Relaxed point defects in AsP3B4 (I-42m)

Each is one defect in a periodic cell, named by the atoms that it adds and removes. Nearby atoms may have rearranged, and its site needn't be the most stable one. Unless it was free, the lattice is the bulk crystal's, which may come from another functional.

One interstitial As atom (As11B40P30, charge +3), loosely relaxed in r2SCAN+rVV10:
81
Lattice="4.5908 0 9.1767 -9.1816 4.5908 0 -4.5908 -9.1816 0" pbc="T T T"
As -9.18 -4.602 0.009
P -6.884 -2.32 0.002
P -2.294 -2.326 0
As -9.186 -0.033 0
As -4.593 -0.037 0.005
P -6.899 2.266 0.003
B -5.809 -5.776 1.145
B -12.555 -3.452 1.135
B -10.371 -5.81 1.156
B -7.989 -3.417 1.174
B -3.407 -3.423 1.179
B -10.365 -1.227 1.178
B -5.787 -1.219 1.18
B -1.185 -1.225 1.175
B -7.994 1.142 1.166
B -3.415 1.171 1.166
P -4.579 -6.895 2.129
P -11.458 -4.626 2.271
P -6.892 -4.606 2.29
P -2.258 -4.595 2.27
P -9.163 -2.314 2.286
P -4.589 -2.314 2.285
P -2.333 -0.05 2.261
P -6.885 -0.032 2.29
P -9.173 2.241 2.265
P -4.608 2.264 2.274
B -8.001 3.371 3.331
B -8.128 -5.685 3.373
B -3.459 -5.683 3.404
B -10.255 -3.532 3.378
B -5.725 -3.477 3.395
B -1.09 -3.511 3.42
B -8.077 -1.124 3.413
B -3.493 -1.139 3.423
B -5.687 1.06 3.404
B -1.168 1.101 3.352
P -4.623 -6.931 4.533
As -2.123 -6.896 4.601
P -9.188 -4.612 4.595
P -4.599 -4.483 4.592
As -6.902 -2.311 4.594
As -2.305 -2.341 4.582
As 0.002 -0.204 4.59
P -4.609 -0.054 4.583
P -9.155 -0.008 4.588
As -6.856 2.24 4.584
As -2.492 2.278 4.601
B -3.429 -8.072 5.824
B -5.719 -5.701 5.791
B -1.051 -5.676 5.805
B -8.085 -3.506 5.764
B -3.476 -3.49 5.795
B 1.115 -3.506 5.77
B -5.707 -1.142 5.771
B -3.541 1.027 5.802
B -5.693 3.451 5.758
B -1.184 -1.217 5.853
P -6.92 -4.593 6.909
P -2.287 -4.609 6.893
P -9.163 -2.319 6.9
P -4.595 -2.313 6.893
P 0.007 -2.349 6.909
P -6.884 -0.028 6.882
P -2.317 -0.04 6.907
P 2.333 -0.047 6.909
P -4.608 2.26 6.898
P -4.587 -6.904 7.013
B -1.181 -8.012 8.008
B -3.384 -5.776 8.034
B -5.771 -3.421 8.003
B -1.194 -3.428 8.018
B -7.982 -1.213 8.008
B -3.416 -1.224 8.02
B 1.183 -1.219 8.01
B -1.217 1.145 8.029
B -5.793 1.154 8.009
B -3.413 3.356 8.002
P -2.296 -6.918 9.173
As 0.01 -4.609 9.171
P -6.866 -2.314 9.163
As -4.596 4.546 9.167

One interstitial As atom (As11B40P30, charge -1), loosely relaxed in r2SCAN+rVV10:
81
Lattice="4.5908 0 9.1767 -9.1816 4.5908 0 -4.5908 -9.1816 0" pbc="T T T"
P -11.506 -2.303 0.023
As -0.03 -0.064 0.069
As -9.176 0.049 0.057
B -1.579 -1.033 1.032
B -7.664 1.077 1.097
B -3.428 -7.989 1.22
B -5.831 -5.806 1.178
B -10.359 -5.739 1.179
B -3.463 -3.454 1.163
B -7.988 -3.386 1.171
B -10.394 -1.2 1.203
B -5.747 -1.246 1.165
B -3.496 1.236 1.173
As -0.921 -2.65 1.99
P -8.191 2.691 1.98
P -4.67 -6.939 2.299
P -2.436 -4.718 2.326
P -6.91 -4.597 2.292
P -11.369 -4.474 2.33
P -9.141 -2.255 2.288
P -4.607 -2.343 2.284
P -6.771 -0.059 2.302
P -2.45 0.051 2.29
P -4.626 2.332 2.299
B -3.604 -5.783 3.422
B -8.091 -5.693 3.42
B -5.728 -3.5 3.413
B -10.199 -3.407 3.418
B -8.06 -1.067 3.392
B -3.558 -1.125 3.417
B -5.676 1.107 3.437
B -1.168 1.051 3.387
B -1.397 -3.66 3.592
B -7.826 3.604 3.559
P -0.01 -0.041 4.548
As -2.299 -6.893 4.57
P -9.172 -4.584 4.604
P -4.641 -4.612 4.596
P -0.023 -4.59 4.572
As -6.908 -2.293 4.595
As -2.417 -2.311 4.647
P -4.612 -0.012 4.611
As -2.318 2.27 4.592
As -6.82 2.29 4.668
B -3.481 -8.091 5.727
B -1.153 -1.134 5.716
B -5.727 -5.712 5.771
B -1.116 -5.705 5.769
B -8.086 -3.491 5.787
B -3.584 -3.501 5.814
B 1.072 -3.482 5.754
B -5.733 -1.107 5.783
B -3.502 1.087 5.777
B -5.654 3.483 5.816
P -4.557 -6.897 6.828
P -0.069 -2.306 6.824
P -0.029 -6.907 6.898
P -6.906 -4.607 6.906
P -2.325 -4.595 6.872
P -4.642 -2.3 6.915
P -6.916 -0.003 6.891
P -2.301 -0.015 6.856
P 2.284 -0.013 6.871
P -4.576 2.287 6.911
B 1.092 -1.205 7.898
B -1.14 1.177 7.904
B -1.212 -8.014 8.023
B -3.414 -5.79 7.984
B -5.819 -3.401 8.03
B -1.229 -3.406 7.98
B -8.021 -1.202 8.01
B -3.422 -1.187 7.996
B -5.811 1.209 8.008
B -3.398 3.364 8.031
P 2.135 -2.287 9.066
As -0.02 -0.011 9.139
P -2.168 2.274 9.084
P -2.333 -6.902 9.173
As -4.58 -4.576 9.17
As -0.06 -4.62 9.164
P -2.303 -2.294 9.162

One interstitial As atom (As11B40P30, charge -3), loosely relaxed in r2SCAN+rVV10:
81
Lattice="4.5908 0 9.1767 -9.1816 4.5908 0 -4.5908 -9.1816 0" pbc="T T T"
P -6.912 -6.879 0.008
As -9.137 -4.536 0.003
As -0.074 -0.035 0.011
As -4.634 0.054 0.014
P -6.801 2.408 0.046
As -10.149 0.312 0.326
B -3.483 -8.038 1.179
B -5.821 -5.785 1.184
B -10.306 -5.688 1.191
B -3.491 -3.396 1.197
B -7.97 -3.336 1.156
B -5.794 -1.167 1.187
B -1.271 -1.214 1.162
B -3.423 1.211 1.196
B -10.66 -1.336 1.281
B -7.698 1.433 1.423
P -9.193 -2.237 2.241
P -4.643 -6.906 2.302
P -11.478 -4.578 2.288
P -6.904 -4.565 2.301
P -4.627 -2.283 2.315
P -0.028 -2.324 2.265
P -2.326 -0.009 2.303
P -4.578 2.324 2.322
P -2.457 -4.631 2.381
P -6.798 0.059 2.386
B -8.086 -5.678 3.435
B -10.301 -3.458 3.397
B -5.737 -3.472 3.43
B -1.176 -3.527 3.381
B -8.1 -1.059 3.387
B -3.512 -1.111 3.43
B 1.1 -1.1 3.385
B -1.141 1.086 3.419
B -3.619 -5.716 3.477
B -5.632 1.116 3.496
P -0.055 -4.589 4.549
As -2.325 -6.88 4.577
P -9.213 -4.586 4.599
P -4.659 -4.596 4.626
As -6.923 -2.278 4.592
As -2.31 -2.313 4.575
P -4.565 -0.001 4.643
P 0.027 -0.004 4.553
As -6.892 2.299 4.592
As -2.316 2.286 4.623
B -1.142 -5.697 5.748
B 1.041 -3.497 5.708
B -1.063 -1.118 5.686
B -3.51 -8.067 5.763
B -5.745 -5.69 5.813
B -8.113 -3.485 5.781
B -3.529 -3.495 5.766
B -5.718 -1.091 5.788
B -3.482 1.068 5.83
B -5.718 3.479 5.806
P -0.012 -2.298 6.848
P -6.988 -0.015 6.817
P -2.196 -0.049 6.806
P -4.592 -6.866 6.896
P -0.051 -6.896 6.88
P -6.926 -4.602 6.917
P -2.304 -4.598 6.87
P -4.604 -2.288 6.898
P 2.257 0.002 6.885
P -4.619 2.24 6.957
B -3.168 -1.413 7.785
B -6.093 1.291 7.869
B -1.242 -7.994 8.007
B -3.409 -5.768 7.999
B -1.145 -3.467 7.978
B -5.802 -3.399 8.021
B -8.032 -1.242 7.98
B 1.068 -1.117 7.985
B -1.21 1.231 8.011
B -3.44 3.383 8.052
P -2.193 -2.355 9.133
P 2.123 -2.21 9.147
As -3.465 0.047 9.11
As -0.001 -4.64 9.168
P -6.98 -2.375 9.169

One interstitial As atom (As11B40P30, charge +2, atomic moments summing to 0.5 μB), loosely relaxed in r2SCAN+rVV10:
81
Lattice="4.5908 0 9.1767 -9.1816 4.5908 0 -4.5908 -9.1816 0" pbc="T T T"
P -6.865 -6.91 0.011
As -9.172 -4.587 0.013
P -2.296 -2.323 0
As -4.589 -0.035 0.005
P -6.898 2.272 0.002
As -9.177 4.561 -0.001
B -10.369 -5.797 1.149
B -12.554 -3.428 1.136
B -5.777 -5.786 1.158
B -7.984 -3.404 1.18
B -3.398 -3.423 1.176
B -10.36 -1.212 1.171
B -5.78 -1.22 1.178
B -1.181 -1.223 1.17
B -7.991 1.14 1.155
B -3.407 1.173 1.165
P -4.545 -6.877 2.19
P -11.448 -4.606 2.261
P -6.876 -4.601 2.282
P -2.267 -4.599 2.277
P -9.167 -2.304 2.288
P -4.587 -2.322 2.285
P -2.33 -0.052 2.267
P -6.882 -0.033 2.284
P -9.167 2.234 2.253
P -4.61 2.269 2.262
B -8.152 -5.653 3.348
B -1.117 1.105 3.253
B -7.967 3.352 3.295
B -3.467 -5.695 3.395
B -10.278 -3.497 3.392
B -5.71 -3.486 3.405
B -1.086 -3.51 3.407
B -8.074 -1.12 3.414
B -3.489 -1.146 3.423
B -5.678 1.055 3.397
As -2.212 -6.862 4.573
P -9.206 -4.588 4.587
P -4.573 -4.544 4.565
As -2.302 -2.352 4.581
As -6.898 -2.316 4.588
As 0.045 -0.266 4.578
P -4.609 -0.063 4.579
P -9.16 -0.009 4.585
As -6.842 2.232 4.58
As -2.573 2.303 4.595
P -4.972 -7.231 4.851
B -3.379 -8.048 5.828
B -1.068 -5.69 5.779
B -5.694 -5.619 5.799
B -8.091 -3.498 5.761
B -3.483 -3.506 5.773
B 1.118 -3.51 5.765
B -1.17 -1.226 5.839
B -5.707 -1.146 5.766
B -3.558 1.029 5.803
B -5.693 3.457 5.757
P -6.923 -4.584 6.908
P -2.279 -4.607 6.882
P 0.012 -2.352 6.909
P -9.171 -2.309 6.889
P -4.583 -2.319 6.875
P -6.881 -0.029 6.878
P -2.296 -0.025 6.886
P 2.337 -0.043 6.916
P -4.616 2.264 6.904
P -4.561 -6.878 7.061
B -1.173 -8.006 8.012
B -5.767 -3.411 7.999
B -1.186 -3.431 8.012
B -7.981 -1.211 8.002
B -3.402 -1.218 7.999
B 1.189 -1.217 8.006
B -5.795 1.158 8.011
B -1.206 1.16 8.033
B -3.414 3.364 8.002
B -3.356 -5.756 8.061
As 0.012 -4.609 9.171
P -6.86 -2.308 9.161
P -2.286 -2.317 9.17
As -4.584 -0.035 9.162

P in place of one B atom (As10B39P31, charge +2), loosely relaxed in r2SCAN+rVV10:
80
Lattice="4.5908 0 9.1767 -9.1816 4.5908 0 -4.5908 -9.1816 0" pbc="T T T"
As -9.168 -4.587 0.001
B -10.342 -5.811 1.163
B -5.811 -5.758 1.16
P -12.582 -3.41 1.164
B -7.99 -3.391 1.172
B -3.41 -3.405 1.177
B -10.35 -1.167 1.186
B -5.78 -1.194 1.175
B -1.216 -1.224 1.197
B -7.982 1.188 1.18
B -3.398 1.179 1.169
P -6.895 -4.574 2.298
P -2.297 -4.583 2.287
P -9.17 -2.294 2.29
P -4.591 -2.296 2.289
P -6.879 -0.006 2.291
P -2.304 -0.007 2.291
P -9.177 2.278 2.29
P -4.569 2.277 2.296
P -4.699 -6.789 2.392
P -11.374 -4.709 2.4
B -8.074 -5.695 3.412
B -3.476 -5.672 3.434
B -10.263 -3.474 3.436
B -5.695 -3.48 3.412
B -1.107 -3.49 3.413
B -8.076 -1.101 3.413
B -3.488 -1.113 3.41
B 1.085 -1.131 3.435
B -5.69 1.096 3.408
B -1.129 1.085 3.432
As -2.3 -6.891 4.594
P -9.165 -4.596 4.599
P -4.592 -4.575 4.597
As -6.883 -2.293 4.585
As -2.292 -2.298 4.581
P -9.182 -0.003 4.581
P -4.584 -0.007 4.579
P -0.002 -0.004 4.595
As -6.875 2.276 4.596
As -2.304 2.3 4.603
B -3.496 -8.076 5.762
B -5.689 -5.696 5.767
B -1.108 -5.694 5.76
B -8.068 -3.484 5.765
B -3.475 -3.483 5.763
B 1.094 -3.489 5.761
B -5.692 -1.106 5.757
B -1.109 -1.113 5.764
B -3.486 1.089 5.762
B -5.694 3.483 5.764
P -4.59 -6.888 6.882
P -6.878 -4.587 6.871
P -2.292 -4.591 6.878
P -9.179 -2.297 6.864
P -4.567 -2.288 6.864
P 0 -2.298 6.878
P -6.877 0.013 6.86
P -2.288 -0.003 6.878
P 2.281 -0.007 6.863
P -4.588 2.278 6.866
B -1.218 -7.97 7.97
B -3.403 -5.78 7.994
B -5.75 -3.409 7.973
B -1.195 -3.399 7.995
B -8.01 -1.164 7.97
B -3.392 -1.19 7.997
B 1.185 -1.194 7.996
B -5.781 1.19 7.998
B -1.187 1.187 7.997
B -3.376 3.374 7.975
P -6.779 -2.185 9.059
As -4.703 4.475 9.062
P -2.306 -6.887 9.172
As -0.004 -4.583 9.172
P -2.289 -2.293 9.171
P 2.281 -2.313 9.167
As -4.57 0.013 9.167
As 0 -0.007 9.172
P -2.287 2.282 9.175

As in place of one B atom (As11B39P30, charge +2), loosely relaxed in r2SCAN+rVV10:
80
Lattice="4.5908 0 9.1767 -9.1816 4.5908 0 -4.5908 -9.1816 0" pbc="T T T"
As -9.167 -4.584 0.004
P -6.874 2.284 0
B -10.328 -5.822 1.169
B -5.824 -5.749 1.164
As -12.58 -3.414 1.159
B -7.994 -3.385 1.173
B -3.417 -3.409 1.176
B -10.341 -1.155 1.18
B -5.78 -1.193 1.176
B -1.223 -1.235 1.195
B -7.974 1.192 1.181
B -3.394 1.173 1.169
P -6.903 -4.566 2.298
P -2.301 -4.584 2.284
P -9.173 -2.292 2.289
P -4.592 -2.298 2.289
P -6.877 -0.006 2.292
P -2.302 -0.01 2.289
P -9.175 2.276 2.289
P -4.559 2.268 2.296
P -4.738 -6.757 2.424
P -11.34 -4.75 2.438
B -8.074 -5.694 3.415
B -3.482 -5.664 3.441
B -10.254 -3.479 3.445
B -5.697 -3.478 3.414
B -1.107 -3.492 3.409
B -8.076 -1.101 3.413
B -3.487 -1.115 3.408
B 1.087 -1.14 3.442
B -5.689 1.095 3.41
B -1.14 1.088 3.441
As -2.303 -6.893 4.592
P -9.158 -4.595 4.608
P -4.592 -4.568 4.604
As -6.884 -2.292 4.586
As -2.289 -2.3 4.577
P -9.184 -0.005 4.58
P -4.582 -0.01 4.577
P -0.004 -0.003 4.594
As -6.876 2.27 4.602
As -2.31 2.3 4.612
B -3.501 -8.075 5.758
B -5.69 -5.693 5.771
B -1.11 -5.696 5.758
B -8.063 -3.485 5.769
B -3.469 -3.479 5.762
B 1.092 -3.49 5.76
B -5.69 -1.105 5.756
B -1.109 -1.113 5.761
B -3.49 1.084 5.764
B -5.695 3.483 5.765
P -4.591 -6.887 6.883
P -6.876 -4.585 6.876
P -2.292 -4.592 6.878
P -9.179 -2.298 6.863
P -4.555 -2.285 6.857
P -0.002 -2.299 6.877
P -6.878 0.019 6.853
P -2.286 -0.002 6.877
P 2.272 -0.006 6.856
P -4.588 2.272 6.862
B -1.228 -7.972 7.96
B -3.404 -5.779 7.995
B -5.736 -3.403 7.963
B -1.196 -3.4 7.996
B -8.008 -1.155 7.958
B -3.388 -1.187 7.998
B 1.182 -1.195 7.996
B -5.782 1.191 7.998
B -1.186 1.188 7.998
B -3.377 3.367 7.969
P -6.742 -2.145 9.017
As 4.444 -0.147 9.029
P -2.307 -6.889 9.172
As -0.006 -4.586 9.173
P -2.289 -2.292 9.173
P 2.272 -2.32 9.168
As -4.56 0.023 9.167
As 0 -0.008 9.172

As in place of one B atom (As11B39P30, charge +1, atomic moments summing to 0.4 μB), loosely relaxed in r2SCAN+rVV10:
80
Lattice="4.5908 0 9.1767 -9.1816 4.5908 0 -4.5908 -9.1816 0" pbc="T T T"
As -3.418 -7.995 1.166
B -10.32 -5.823 1.166
B -5.836 -5.742 1.17
B -8.001 -3.38 1.175
B -3.423 -3.414 1.178
B -10.343 -1.152 1.178
B -5.78 -1.195 1.174
B -1.221 -1.239 1.189
B -7.968 1.2 1.18
B -3.387 1.166 1.17
P -6.911 -4.564 2.295
P -2.299 -4.586 2.287
P -9.18 -2.286 2.289
P -4.594 -2.299 2.29
P -6.876 -0.006 2.291
P -2.292 -0.016 2.289
P -9.168 2.284 2.289
P -4.557 2.266 2.292
P -11.315 -4.76 2.439
P -4.783 -6.71 2.476
B -8.079 -5.695 3.414
B -3.485 -5.653 3.45
B -10.251 -3.479 3.444
B -5.699 -3.481 3.413
B -1.1 -3.488 3.403
B -8.076 -1.102 3.411
B -3.487 -1.117 3.404
B 1.095 -1.134 3.44
B -5.689 1.095 3.408
B -1.152 1.091 3.448
As -2.3 -6.889 4.585
P -9.159 -4.593 4.608
P -4.588 -4.562 4.609
As -6.883 -2.294 4.584
As -2.282 -2.297 4.571
P -9.181 -0.003 4.579
P -4.587 -0.017 4.573
P -0.004 0 4.586
As -6.879 2.271 4.6
As -2.319 2.295 4.613
B -3.502 -8.075 5.753
B -5.692 -5.694 5.766
B -1.104 -5.7 5.758
B -8.059 -3.489 5.773
B -3.464 -3.473 5.762
B 1.094 -3.488 5.762
B -5.693 -1.109 5.758
B -1.107 -1.109 5.759
B -3.501 1.081 5.763
B -5.697 3.483 5.765
P -4.59 -6.884 6.88
P -6.869 -4.591 6.88
P -2.288 -4.594 6.878
P -9.177 -2.302 6.869
P -4.554 -2.287 6.859
P -0.003 -2.298 6.878
P -6.881 0.016 6.857
P -2.288 -0.003 6.876
P 2.272 -0.003 6.856
P -4.591 2.27 6.864
B -1.225 -7.98 7.961
B -3.398 -5.782 7.996
B -5.73 -3.405 7.959
B -1.194 -3.403 7.998
B -8.003 -1.159 7.962
B -3.392 -1.184 8
B 1.183 -1.196 7.996
B -5.787 1.191 8.002
B -1.186 1.188 7.995
B -3.376 3.36 7.962
P -6.721 -2.144 9.007
As -4.745 4.419 9.007
P -2.3 -6.892 9.173
As -4.574 -4.587 9.174
As -0.008 -4.598 9.175
P -2.292 -2.293 9.171
P 2.268 -2.323 9.173
As -4.56 0.028 9.173
As 0 -0.008 9.17
P -2.276 2.29 9.173

B in place of one P atom (As20B81P59, charge -2), relaxed in r2SCAN+rVV10:
160
Lattice="9.1816 4.5908 -9.1767 4.5908 -9.1816 -9.1767 -4.5908 9.1816 -9.1767" pbc="T T T"
B 8.173 5.601 -24.03
As 6.923 6.852 -22.957
As 6.92 2.332 -22.924
B 8.171 3.581 -21.853
B 5.705 1.118 -21.775
B 10.287 1.117 -21.765
B 5.709 5.699 -21.767
P 9.171 2.329 -20.679
P 6.919 4.582 -20.679
P 4.598 6.883 -20.651
P 6.885 0.008 -20.649
P 11.471 0.007 -20.649
P 4.596 2.298 -20.649
B 10.375 -1.191 -19.527
B 3.402 1.195 -19.528
B 7.999 1.205 -19.544
B 5.795 3.41 -19.544
B 3.403 5.783 -19.53
B 7.989 5.784 -19.541
B 5.781 7.992 -19.529
P 6.885 -2.294 -18.352
As 9.179 0.007 -18.359
P 6.887 2.299 -18.36
As 4.594 4.587 -18.358
P 6.889 6.883 -18.358
P 11.479 -2.296 -18.345
As -0.001 0 -18.34
As 4.584 -0.002 -18.345
P 2.292 2.292 -18.347
As 4.594 9.186 -18.346
B 10.386 -3.408 -17.162
B 3.386 -1.182 -17.162
B 7.995 -1.19 -17.177
B 1.193 1.192 -17.165
B 5.782 1.195 -17.179
B 10.377 1.189 -17.177
B 3.401 3.401 -17.177
B 7.993 3.403 -17.181
B 1.193 5.779 -17.176
B 5.781 5.783 -17.18
B 3.398 7.994 -17.176
B 5.771 10.386 -17.162
B 3.398 12.581 -17.165
P 4.582 -2.294 -16.054
P 9.188 -2.295 -16.055
P 6.885 0.001 -16.059
P 4.584 2.291 -16.055
P 9.181 2.295 -16.06
P 2.291 4.584 -16.053
P 6.884 4.589 -16.06
P 4.589 6.886 -16.059
P 2.298 9.189 -16.054
P 11.509 -4.58 -16.025
P 2.262 -0.009 -16.025
P -0.01 2.263 -16.025
P 4.599 11.51 -16.025
B 10.298 -5.696 -14.94
B 3.473 -3.476 -14.931
B 8.08 -3.487 -14.94
B 5.693 -1.103 -14.94
B 10.299 -1.115 -14.931
B 1.008 -1.009 -14.852
B 3.475 1.106 -14.94
B 8.08 1.103 -14.94
B 1.108 3.472 -14.939
B 5.692 3.485 -14.942
B 3.485 5.693 -14.941
B 8.075 5.696 -14.941
B 1.105 8.079 -14.942
B 5.691 8.08 -14.939
B 3.483 10.3 -14.939
P 4.583 -4.584 -13.765
P 9.192 -4.589 -13.764
As 2.258 -2.26 -13.78
As 6.886 -2.295 -13.765
B 0 0 -13.766
P 4.58 -0.001 -13.764
P 9.188 -0.005 -13.766
As 6.884 2.294 -13.765
P 0.001 4.58 -13.764
P 4.584 4.585 -13.762
As 2.295 6.887 -13.763
As 6.883 6.889 -13.763
P 0.005 9.188 -13.762
P 4.589 9.193 -13.764
As 2.261 2.259 -13.748
B 1.01 1.01 -12.677
B 3.484 -5.692 -12.586
B 8.08 -5.69 -12.589
B 5.693 -3.485 -12.588
B 3.473 -1.107 -12.59
B 8.08 -1.105 -12.587
B 5.693 1.101 -12.59
B 10.288 1.103 -12.587
B -1.106 3.474 -12.589
B 3.476 3.474 -12.598
B 8.076 3.485 -12.587
B 1.103 5.693 -12.59
B 5.693 5.694 -12.589
B -1.103 8.08 -12.589
B 3.487 8.081 -12.589
P 4.588 -6.885 -11.468
P 6.884 -4.589 -11.468
P 4.583 -2.291 -11.474
P 2.262 0.009 -11.502
P 6.886 -0.002 -11.469
P 0.01 2.263 -11.503
P 4.585 2.293 -11.473
P 9.183 2.295 -11.468
P -2.291 4.585 -11.473
P 2.294 4.584 -11.473
P 6.884 4.591 -11.467
P 0 6.886 -11.469
P 4.589 6.888 -11.469
P -2.295 9.183 -11.467
B 3.401 -3.401 -10.351
B 1.192 -1.193 -10.365
B 5.779 -1.193 -10.353
B 3.387 1.181 -10.367
B 1.182 3.386 -10.367
B 5.779 3.396 -10.351
B -1.194 5.782 -10.351
B 3.399 5.778 -10.352
B 1.191 7.995 -10.353
B 5.782 -5.782 -10.349
B 7.99 1.191 -10.349
B 7.992 5.779 -10.347
B -3.402 7.993 -10.348
As 4.586 -4.595 -9.169
P 2.292 -2.292 -9.181
P 6.886 -2.296 -9.176
As 0 0.001 -9.188
As 4.587 0.004 -9.182
P 2.294 2.293 -9.183
P 6.889 2.299 -9.17
As 0.002 4.585 -9.182
As 4.596 4.594 -9.169
P -2.298 6.887 -9.169
B 3.41 -5.794 -7.985
B 3.4 -1.191 -8.003
B 1.188 1.19 -8.004
B 5.78 1.191 -8
B -1.195 3.403 -8.001
B 3.399 3.398 -8.002
B 1.186 5.783 -8
P 2.297 -4.596 -6.879
P 4.591 -2.295 -6.882
P 2.296 0.002 -6.884
P -0.002 2.297 -6.883
P 4.596 2.301 -6.878
P -2.299 4.597 -6.879
P 2.295 4.592 -6.882
B 3.491 -3.489 -5.763
B 1.106 -1.105 -5.765
B 3.489 1.106 -5.766
B 1.101 3.489 -5.763
As 2.298 -2.297 -4.587
P 0 0 -4.587
As 2.297 2.299 -4.588
B 1.105 1.107 -3.411

B in place of one As atom (As19B81P60, charge -2), relaxed in r2SCAN+rVV10:
160
Lattice="9.1816 4.5908 -9.1767 4.5908 -9.1816 -9.1767 -4.5908 9.1816 -9.1767" pbc="T T T"
B 8.077 5.697 -24.13
As 6.887 2.299 -22.95
As 6.89 6.883 -22.945
B 5.696 1.108 -21.768
B 10.291 1.101 -21.765
B 8.079 3.487 -21.77
B 5.696 5.697 -21.768
P 6.886 0 -20.647
P 4.586 2.291 -20.645
P 9.183 2.294 -20.649
P 6.885 4.588 -20.648
P 4.589 6.886 -20.646
P 6.879 9.19 -20.643
B 10.398 -1.214 -19.521
B 3.389 1.192 -19.532
B 7.996 1.186 -19.529
B 5.78 3.397 -19.531
B 3.4 5.778 -19.529
B 7.988 5.782 -19.53
B 5.776 7.993 -19.527
P 11.523 -2.338 -18.358
As 4.579 -0.002 -18.353
As 9.195 -0.01 -18.354
P 6.887 2.291 -18.352
P 6.881 6.885 -18.352
As 4.587 9.193 -18.351
P 2.252 2.25 -18.346
As 4.579 4.577 -18.349
B 1.06 1.059 -17.311
B 3.53 12.713 -17.31
B 10.386 -3.395 -17.174
B 3.387 -1.196 -17.175
B 7.994 -1.191 -17.176
B 5.779 1.186 -17.178
B 10.376 1.191 -17.175
B 3.377 3.375 -17.185
B 7.99 3.399 -17.175
B 1.19 5.78 -17.176
B 5.775 5.776 -17.177
B 3.399 7.994 -17.176
B 5.782 10.384 -17.173
P 11.52 -4.595 -16.103
P 4.583 -2.294 -16.059
P 9.187 -2.297 -16.059
P 2.252 0.006 -16.104
P 6.886 -0.001 -16.058
P 0.006 2.252 -16.103
P 4.582 2.29 -16.061
P 9.183 2.295 -16.056
P 2.292 4.58 -16.06
P 6.883 4.589 -16.056
P 4.588 6.885 -16.056
P 2.296 9.193 -16.06
P 6.88 9.186 -16.059
P 4.582 11.52 -16.103
B 10.308 -5.683 -14.963
B 1.106 -1.107 -14.954
B 3.464 1.093 -14.962
B 1.093 3.465 -14.961
B 3.496 10.308 -14.961
B 3.486 -3.491 -14.936
B 8.079 -3.484 -14.942
B 5.693 -1.107 -14.942
B 10.286 -1.1 -14.936
B 8.076 1.105 -14.938
B 5.69 3.481 -14.941
B 3.486 5.69 -14.938
B 8.077 5.693 -14.935
B 1.103 8.083 -14.939
B 5.697 8.075 -14.938
P 4.587 -4.599 -13.753
P 9.19 -4.593 -13.774
As 2.29 -2.292 -13.768
As 6.885 -2.295 -13.763
P 0.001 -0.001 -13.775
P 4.582 0.002 -13.774
P 9.183 0.009 -13.754
As 2.293 2.294 -13.773
As 6.889 2.301 -13.76
P -0.001 4.582 -13.773
P 4.599 4.592 -13.755
P 9.18 4.591 -13.752
As 2.294 6.887 -13.764
As 6.887 6.885 -13.754
P -0.01 9.182 -13.755
P 4.589 9.191 -13.773
B 3.497 -5.717 -12.566
B 8.081 -5.694 -12.592
B 5.697 -3.488 -12.587
B 3.486 -1.105 -12.591
B 8.075 -1.102 -12.587
B 1.101 1.105 -12.593
B 5.691 1.105 -12.593
B 10.274 1.127 -12.567
B -1.111 3.491 -12.588
B 3.484 3.485 -12.59
B 8.074 3.485 -12.575
B 1.098 5.696 -12.59
B 5.716 5.685 -12.567
B -1.127 8.088 -12.567
B 3.491 8.078 -12.59
P 2.3 -4.599 -11.466
P 6.883 -4.597 -11.467
P 4.59 -2.294 -11.47
P 2.295 0.003 -11.472
P 6.886 0.006 -11.468
P -0.003 2.298 -11.471
P 4.594 2.301 -11.469
P 2.293 4.593 -11.471
P -0.012 6.889 -11.468
P 4.6 6.885 -11.468
P 4.584 -6.928 -11.424
P 9.186 2.339 -11.424
P 6.929 4.599 -11.424
P -2.34 9.175 -11.424
B 5.786 -5.795 -10.354
B 3.404 -3.403 -10.35
B 1.192 -1.19 -10.354
B 5.781 -1.187 -10.353
B 3.4 1.195 -10.354
B 7.985 1.204 -10.354
B 1.184 3.406 -10.351
B 5.793 3.399 -10.355
B 3.402 5.782 -10.352
B 1.188 7.991 -10.353
B -1.217 5.804 -10.344
B 8.123 5.651 -10.218
B -3.533 8.122 -10.217
As 4.592 -4.601 -9.175
P 2.299 -2.294 -9.176
P 6.885 -2.295 -9.175
As -0.001 0.001 -9.176
As 4.601 0.015 -9.173
P 2.293 2.3 -9.175
P 6.929 2.341 -9.169
As -0.015 4.603 -9.177
As 4.601 4.594 -9.176
P -2.342 6.929 -9.182
P 2.294 6.887 -9.176
B 3.399 -5.792 -7.997
B 3.405 -1.184 -8.001
B 1.19 1.193 -7.998
B 5.803 1.217 -8.008
B -1.195 3.402 -7.998
B 3.403 3.406 -8.002
B 1.187 5.782 -7.998
P 2.299 -4.594 -6.883
P 4.59 -2.293 -6.88
P 2.296 0.002 -6.879
P -0.004 2.297 -6.879
P 4.598 2.302 -6.883
P 2.293 4.592 -6.881
B 3.483 -3.484 -5.762
B 1.103 -1.102 -5.759
B 3.489 1.111 -5.764
B 1.105 3.486 -5.76
As 2.292 -2.293 -4.578
As 2.291 2.291 -4.582
B 1.106 1.106 -3.399
B 0.001 0 0
